Relaxed structures from a DFT study of Cu on Zn's site at the coherent twin boundary on (111) in ZnSe (F-43m)

They can include metastable forms and reference structures, such as a clean host or a free molecule. Learned potentials proposed many of the starting structures, and made any amorphous part.

A guest at one site (CuSe120Zn119, charge -1), relaxed in r2SCAN:
240
Lattice="12.0207 -6.9402 0 0 13.8803 0 0 0 32.7394" pbc="T T T"
Se 6.011 -3.471 2.444
Se 10.018 -3.471 2.445
Se 0 0 2.445
Se 4.006 0 2.445
Se 8.014 0 2.443
Se 2.003 3.47 2.445
Se 6.01 3.47 2.444
Se 10.017 3.47 2.445
Se 0 6.941 2.444
Se 4.007 6.94 2.443
Se 8.014 6.94 2.445
Se 2.003 10.41 2.445
Zn 8.014 -4.627 3.273
Zn 2.003 -1.157 3.275
Zn 6.011 -1.157 3.271
Zn 10.017 -1.157 3.271
Zn 0 2.312 3.275
Zn 4.006 2.313 3.273
Zn 8.014 2.313 3.271
Zn 2.004 5.783 3.271
Zn 6.01 5.783 3.271
Zn 10.018 5.784 3.275
Zn 0 9.254 3.273
Zn 4.007 9.253 3.271
Se 8.016 -4.628 5.718
Se 2.003 -1.157 5.718
Se 6.012 -1.157 5.715
Se 10.017 -1.156 5.715
Se 0 2.313 5.718
Se 4.005 2.312 5.718
Se 8.013 2.312 5.715
Se 2.004 5.785 5.715
Se 6.009 5.783 5.715
Se 10.018 5.783 5.718
Se 0 9.256 5.718
Se 4.008 9.252 5.715
Zn 10.019 -5.785 6.564
Zn 4.008 -2.314 6.551
Zn 8.015 -2.314 6.552
Zn 2.002 1.156 6.563
Zn 6.009 1.156 6.552
Zn 10.018 1.158 6.552
Zn 0 4.627 6.551
Zn 4.006 4.626 6.552
Zn 8.013 4.626 6.551
Zn 2.003 8.098 6.552
Zn 6.012 8.097 6.552
Zn 0 11.569 6.563
Se 10.025 -5.788 9.005
Se 4.009 -2.315 8.995
Se 8.018 -2.316 9.001
Se 1.996 1.152 9.005
Se 6.006 1.154 9.001
Se 10.017 1.162 9.001
Se 0 4.629 8.995
Se 4.002 4.624 9.001
Se 8.012 4.625 8.995
Se 2.004 8.102 9.001
Se 6.015 8.094 9.001
Se 0 11.576 9.005
Zn 8.027 -4.634 9.832
Zn 6.011 -1.163 9.826
Zn 10.022 -1.153 9.826
Zn 3.994 2.306 9.832
Zn 8.008 2.316 9.826
Zn 1.998 5.787 9.826
Zn 6.01 5.777 9.826
Zn 0 9.268 9.832
Zn 4.013 9.256 9.826
Zn 2.009 -1.16 9.873
Zn 0 2.32 9.872
Zn 10.011 5.78 9.873
Se 8.024 -4.633 12.275
Se 6.014 -1.159 12.272
Se 10.018 -1.153 12.272
Se 1.967 -1.136 12.285
Se 0 2.272 12.285
Se 3.997 2.307 12.275
Se 8.01 2.312 12.272
Se 2.003 5.787 12.272
Se 6.007 5.781 12.272
Se 10.054 5.804 12.285
Se 0 9.265 12.275
Se 4.01 9.252 12.272
Zn 6.021 -3.477 13.075
Zn 10.061 -3.488 13.062
Cu 0 0 13.087
Zn 3.97 -0.03 13.062
Zn 8.014 0 13.079
Zn 1.959 3.452 13.062
Zn 5.999 3.464 13.075
Zn 10.01 3.517 13.062
Zn 4.007 6.94 13.079
Zn 8.051 6.91 13.062
Zn 0 6.953 13.075
Zn 2.01 10.457 13.062
Se 6.009 -3.469 15.537
Se 10.018 -3.478 15.533
Se 0 0 15.498
Se 3.999 0.003 15.533
Se 8.014 0 15.54
Se 2.003 3.462 15.533
Se 6.011 3.471 15.537
Se 10.024 3.474 15.533
Se 0 6.939 15.537
Se 4.007 6.94 15.539
Se 8.021 6.944 15.533
Se 1.997 10.415 15.533
Zn 10.059 -5.808 16.335
Zn 3.998 -2.308 16.336
Zn 8.022 -2.32 16.338
Zn 1.961 1.133 16.336
Zn 6 1.152 16.338
Zn 10.019 1.167 16.338
Zn 0 4.616 16.336
Zn 3.998 4.62 16.338
Zn 8.023 4.632 16.335
Zn 2.001 8.107 16.338
Zn 6.02 8.093 16.338
Zn 0 11.615 16.336
Se 10.014 -5.782 18.812
Se 4.004 -2.312 18.805
Se 8.012 -2.314 18.806
Se 2.006 1.158 18.812
Se 6.01 1.158 18.806
Se 10.018 1.156 18.806
Se 0 4.624 18.805
Se 4.008 4.626 18.806
Se 8.016 4.628 18.805
Se 2.002 8.096 18.806
Se 6.01 8.098 18.806
Se 0 11.563 18.812
Zn 8.015 -4.628 19.617
Zn 1.998 -1.154 19.616
Zn 6.008 -1.157 19.613
Zn 10.018 -1.159 19.613
Zn 0 2.307 19.616
Zn 4.005 2.312 19.617
Zn 8.015 2.315 19.613
Zn 2.002 5.781 19.613
Zn 6.012 5.783 19.613
Zn 10.022 5.786 19.616
Zn 0 9.255 19.617
Zn 4.005 9.255 19.613
Se 8.012 -4.626 22.082
Se 2.004 -1.157 22.082
Se 6.01 -1.156 22.078
Se 10.017 -1.158 22.078
Se 0 2.314 22.082
Se 4.009 2.314 22.082
Se 8.014 2.313 22.078
Se 2.003 5.783 22.078
Se 6.011 5.784 22.078
Se 10.017 5.783 22.082
Se 0 9.251 22.082
Se 4.006 9.254 22.078
Zn 6.008 -3.469 22.897
Zn 10.017 -3.471 22.897
Zn 0 0 22.898
Zn 4.006 0 22.897
Zn 8.013 0 22.896
Zn 2.003 3.469 22.897
Zn 6.012 3.471 22.897
Zn 10.017 3.47 22.897
Zn 0 6.938 22.897
Zn 4.007 6.94 22.896
Zn 8.014 6.94 22.897
Zn 2.003 10.41 22.897
Se 6.009 -3.47 25.365
Se 10.017 -3.47 25.365
Se 0 0 25.365
Se 4.007 0 25.365
Se 8.014 0 25.363
Se 2.003 3.47 25.365
Se 6.011 3.47 25.365
Se 10.017 3.47 25.365
Se 0 6.939 25.365
Se 4.007 6.94 25.363
Se 8.013 6.94 25.365
Se 2.003 10.41 25.365
Zn 8.013 -4.627 26.182
Zn 2.003 -1.157 26.182
Zn 6.01 -1.157 26.182
Zn 10.017 -1.157 26.182
Zn 0 2.313 26.182
Zn 4.007 2.313 26.182
Zn 8.014 2.313 26.182
Zn 2.004 5.783 26.182
Zn 6.01 5.784 26.182
Zn 10.017 5.783 26.182
Zn 0 9.253 26.182
Zn 4.006 9.253 26.182
Se 8.014 -4.627 28.638
Se 2.003 -1.157 28.638
Se 6.01 -1.157 28.638
Se 10.017 -1.157 28.638
Se 0 2.313 28.638
Se 4.007 2.313 28.638
Se 8.014 2.313 28.638
Se 2.003 5.783 28.638
Se 6.01 5.783 28.638
Se 10.017 5.783 28.638
Se 0 9.253 28.638
Se 4.007 9.253 28.638
Zn 10.017 -5.784 29.458
Zn 4.007 -2.314 29.458
Zn 8.014 -2.314 29.458
Zn 2.003 1.156 29.458
Zn 6.01 1.156 29.458
Zn 10.017 1.157 29.458
Zn 0 4.627 29.458
Zn 4.007 4.626 29.458
Zn 8.014 4.626 29.458
Zn 2.003 8.097 29.458
Zn 6.01 8.097 29.458
Zn 0 11.567 29.458
Se 10.017 -5.784 31.911
Se 4.007 -2.314 31.911
Se 8.014 -2.314 31.911
Se 2.003 1.156 31.911
Se 6.01 1.156 31.911
Se 10.017 1.157 31.911
Se 0 4.627 31.911
Se 4.007 4.626 31.911
Se 8.014 4.626 31.911
Se 2.003 8.097 31.911
Se 6.011 8.097 31.911
Se 0 11.567 31.911
Zn 6.011 -3.47 32.735
Zn 10.017 -3.47 32.736
Zn 0 0 32.736
Zn 4.007 0 32.736
Zn 8.014 0 32.734
Zn 2.003 3.47 32.736
Zn 6.01 3.47 32.735
Zn 10.017 3.47 32.736
Zn 0 6.94 32.735
Zn 4.007 6.94 32.734
Zn 8.014 6.94 32.736
Zn 2.003 10.41 32.736

A guest at one site (CuSe120Zn119, charge -1), relaxed in r2SCAN:
240
Lattice="12.0207 -6.9402 0 0 13.8803 0 0 0 32.7394" pbc="T T T"
Se 6.012 -3.471 2.439
Se 10.024 -3.475 2.434
Se 0 0 2.399
Se 4 -0.003 2.434
Se 8.014 0 2.441
Se 1.997 3.465 2.434
Se 6.009 3.469 2.439
Se 10.018 3.478 2.434
Se 0 6.942 2.439
Se 4.007 6.94 2.441
Se 8.021 6.937 2.434
Se 2.003 10.418 2.434
Zn 8.023 -4.632 3.237
Zn 6.001 -1.153 3.24
Zn 10.019 -1.167 3.24
Zn 1.962 -1.132 3.236
Zn 0 2.265 3.236
Zn 3.998 2.308 3.237
Zn 8.023 2.32 3.24
Zn 2.002 5.773 3.24
Zn 6.021 5.788 3.24
Zn 10.06 5.808 3.236
Zn 0 9.264 3.237
Zn 3.999 9.26 3.24
Se 8.016 -4.628 5.707
Se 2.007 -1.158 5.712
Se 6.011 -1.158 5.707
Se 10.019 -1.156 5.707
Se 0 2.317 5.712
Se 4.005 2.312 5.707
Se 8.013 2.314 5.707
Se 2.003 5.784 5.707
Se 6.01 5.782 5.707
Se 10.015 5.782 5.712
Se 0 9.256 5.707
Se 4.008 9.254 5.707
Zn 10.023 -5.786 6.522
Zn 4.005 -2.312 6.524
Zn 8.015 -2.315 6.519
Zn 1.999 1.154 6.522
Zn 6.009 1.157 6.519
Zn 10.019 1.159 6.519
Zn 0 4.625 6.524
Zn 4.006 4.625 6.519
Zn 8.016 4.628 6.524
Zn 2.003 8.099 6.519
Zn 6.013 8.097 6.519
Zn 0 11.573 6.522
Se 10.017 -5.783 8.995
Se 4.009 -2.314 8.995
Se 8.015 -2.313 8.991
Se 2.004 1.157 8.995
Se 6.011 1.157 8.991
Se 10.017 1.157 8.991
Se 0 4.628 8.995
Se 4.007 4.627 8.991
Se 8.013 4.626 8.995
Se 2.004 8.097 8.991
Se 6.011 8.097 8.991
Se 0 11.567 8.995
Zn 8.014 -4.627 9.806
Zn 2.004 -1.157 9.806
Zn 6.012 -1.157 9.806
Zn 10.017 -1.156 9.806
Zn 0 2.314 9.806
Zn 4.007 2.313 9.806
Zn 8.014 2.313 9.806
Zn 2.004 5.784 9.806
Zn 6.01 5.784 9.806
Zn 10.017 5.783 9.806
Zn 0 9.254 9.806
Zn 4.008 9.253 9.806
Se 8.014 -4.626 12.266
Se 2.004 -1.157 12.267
Se 6.011 -1.156 12.266
Se 10.017 -1.156 12.266
Se 0 2.314 12.267
Se 4.008 2.314 12.266
Se 8.014 2.313 12.266
Se 2.004 5.784 12.266
Se 6.01 5.784 12.266
Se 10.017 5.783 12.267
Se 0 9.253 12.266
Se 4.007 9.253 12.266
Zn 6.01 -3.47 13.082
Zn 10.017 -3.47 13.082
Zn 0 0 13.082
Zn 4.007 0 13.082
Zn 8.014 0 13.083
Zn 2.004 3.47 13.082
Zn 6.011 3.47 13.082
Zn 10.018 3.47 13.082
Zn 0 6.94 13.082
Zn 4.007 6.94 13.083
Zn 8.014 6.94 13.082
Zn 2.004 10.41 13.082
Se 6.01 -3.47 15.539
Se 10.017 -3.47 15.539
Se 0 0 15.54
Se 4.007 0 15.539
Se 8.014 0 15.54
Se 2.004 3.47 15.539
Se 6.011 3.47 15.539
Se 10.018 3.47 15.539
Se 0 6.94 15.539
Se 4.007 6.94 15.54
Se 8.014 6.94 15.539
Se 2.004 10.41 15.539
Zn 10.017 -5.783 16.359
Zn 4.007 -2.313 16.359
Zn 8.014 -2.314 16.359
Zn 2.004 1.157 16.359
Zn 6.01 1.157 16.359
Zn 10.018 1.157 16.359
Zn 0 4.627 16.359
Zn 4.007 4.627 16.359
Zn 8.014 4.627 16.359
Zn 2.003 8.097 16.359
Zn 6.011 8.097 16.359
Zn 0 11.567 16.359
Se 10.017 -5.783 18.812
Se 4.007 -2.313 18.812
Se 8.014 -2.313 18.812
Se 2.004 1.157 18.812
Se 6.01 1.157 18.812
Se 10.018 1.157 18.812
Se 0 4.627 18.812
Se 4.007 4.627 18.812
Se 8.014 4.627 18.812
Se 2.003 8.097 18.812
Se 6.01 8.097 18.812
Se 0 11.567 18.812
Zn 8.014 -4.627 19.637
Zn 2.003 -1.157 19.636
Zn 6.01 -1.156 19.636
Zn 10.017 -1.157 19.636
Zn 0 2.313 19.636
Zn 4.007 2.313 19.637
Zn 8.014 2.313 19.636
Zn 2.004 5.783 19.636
Zn 6.01 5.784 19.636
Zn 10.017 5.784 19.636
Zn 0 9.254 19.637
Zn 4.007 9.253 19.636
Se 8.013 -4.627 22.085
Se 2.003 -1.157 22.084
Se 6.01 -1.156 22.084
Se 10.017 -1.157 22.084
Se 0 2.313 22.084
Se 4.007 2.314 22.085
Se 8.014 2.313 22.084
Se 2.004 5.783 22.084
Se 6.01 5.784 22.084
Se 10.018 5.784 22.084
Se 0 9.253 22.085
Se 4.006 9.253 22.084
Zn 6.009 -3.47 22.917
Zn 10.018 -3.471 22.919
Zn 0 0 22.921
Zn 4.006 0 22.919
Zn 8.014 0 22.919
Zn 2.003 3.47 22.919
Zn 6.011 3.471 22.917
Zn 10.017 3.471 22.919
Zn 0 6.939 22.917
Zn 4.007 6.94 22.919
Zn 8.014 6.94 22.919
Zn 2.003 10.411 22.919
Se 6.008 -3.469 25.367
Se 10.018 -3.472 25.368
Se 0 0 25.369
Se 4.005 0 25.368
Se 8.014 0 25.37
Se 2.003 3.468 25.368
Se 6.013 3.472 25.367
Se 10.019 3.472 25.368
Se 0 6.937 25.367
Se 4.007 6.94 25.37
Se 8.016 6.94 25.368
Se 2.002 10.412 25.368
Zn 8.012 -4.626 26.199
Zn 2.001 -1.156 26.212
Zn 6.008 -1.155 26.201
Zn 10.017 -1.16 26.201
Zn 0 2.311 26.212
Zn 4.009 2.315 26.2
Zn 8.016 2.315 26.201
Zn 2.004 5.78 26.201
Zn 6.013 5.785 26.201
Zn 10.019 5.785 26.212
Zn 0 9.251 26.2
Zn 4.004 9.255 26.201
Se 8.012 -4.626 28.638
Se 1.996 -1.152 28.648
Se 6.006 -1.154 28.643
Se 10.017 -1.162 28.643
Se 0 2.304 28.647
Se 4.009 2.314 28.638
Se 8.018 2.316 28.643
Se 2.004 5.778 28.643
Se 6.015 5.786 28.643
Se 10.025 5.788 28.647
Se 0 9.251 28.638
Se 4.002 9.256 28.643
Zn 10.012 -5.78 29.513
Zn 3.994 -2.306 29.472
Zn 8.008 -2.316 29.466
Zn 2.009 1.16 29.513
Zn 6.011 1.163 29.466
Zn 10.023 1.153 29.466
Zn 0 4.612 29.472
Zn 4.013 4.624 29.466
Zn 8.027 4.634 29.472
Zn 1.998 8.093 29.466
Zn 6.01 8.103 29.466
Zn 0 11.561 29.513
Se 10.054 -5.805 31.926
Se 3.997 -2.307 31.916
Se 8.01 -2.312 31.913
Se 1.968 1.136 31.926
Se 6.014 1.159 31.913
Se 10.018 1.153 31.913
Se 0 4.615 31.916
Se 4.011 4.628 31.913
Se 8.024 4.633 31.917
Se 2.003 8.093 31.913
Se 6.007 8.099 31.913
Se 0 11.609 31.926
Zn 5.999 -3.464 32.716
Zn 10.01 -3.517 32.703
Cu 0 0 32.727
Zn 3.97 0.03 32.703
Zn 8.014 0 32.72
Zn 2.011 3.423 32.703
Zn 6.022 3.477 32.716
Zn 10.062 3.488 32.703
Zn 0 6.927 32.716
Zn 4.007 6.94 32.72
Zn 8.051 6.97 32.703
Zn 1.96 10.428 32.703
